Relaxed crystal structures

Sc3SnB5 (P-6m2), relaxed in PBEsol:
{"group": "P-6m2", "cell": {"a": 3.15, "c": 25.145}, "sites": [["Sc", "2g", 0, 0, 0.0691], ["Sc", "2g", 0, 0, 0.2071], ["Sc", "2g", 0, 0, 0.3433], ["B", "1c", "1/3", "2/3", 0], ["B", "1e", "2/3", "1/3", 0], ["B", "2h", "1/3", "2/3", 0.1381], ["B", "2i", "2/3", "1/3", 0.1381], ["B", "2h", "1/3", "2/3", 0.2768], ["B", "2i", "2/3", "1/3", 0.277], ["Sn", "2h", "1/3", "2/3", 0.4415]]}

Sc14Sn4B18N3 (P-3m1), relaxed in PBEsol:
{"group": "P-3m1", "cell": {"a": 3.155, "c": 54.412}, "sites": [["B", "2d", "1/3", "2/3", 0], ["Sc", "2c", 0, 0, 0.0319], ["Sc", "2c", 0, 0, 0.0957], ["Sc", "2c", 0, 0, 0.1596], ["Sc", "2c", 0, 0, 0.2233], ["Sc", "2c", 0, 0, 0.2863], ["B", "2d", "1/3", "2/3", 0.0638], ["B", "2d", "2/3", "1/3", 0.0638], ["B", "2d", "1/3", "2/3", 0.1276], ["B", "2d", "2/3", "1/3", 0.1276], ["B", "2d", "1/3", "2/3", 0.1914], ["B", "2d", "2/3", "1/3", 0.1914], ["B", "2d", "1/3", "2/3", 0.2554], ["B", "2d", "2/3", "1/3", 0.2555], ["Sn", "2d", "1/3", "2/3", 0.3314], ["Sn", "2d", "1/3", "2/3", 0.3856], ["Sc", "2c", 0, 0, 0.4309], ["N", "2d", "2/3", "1/3", 0.4516], ["Sc", "2d", "1/3", "2/3", 0.477], ["N", "1b", 0, 0, 0.5]]}
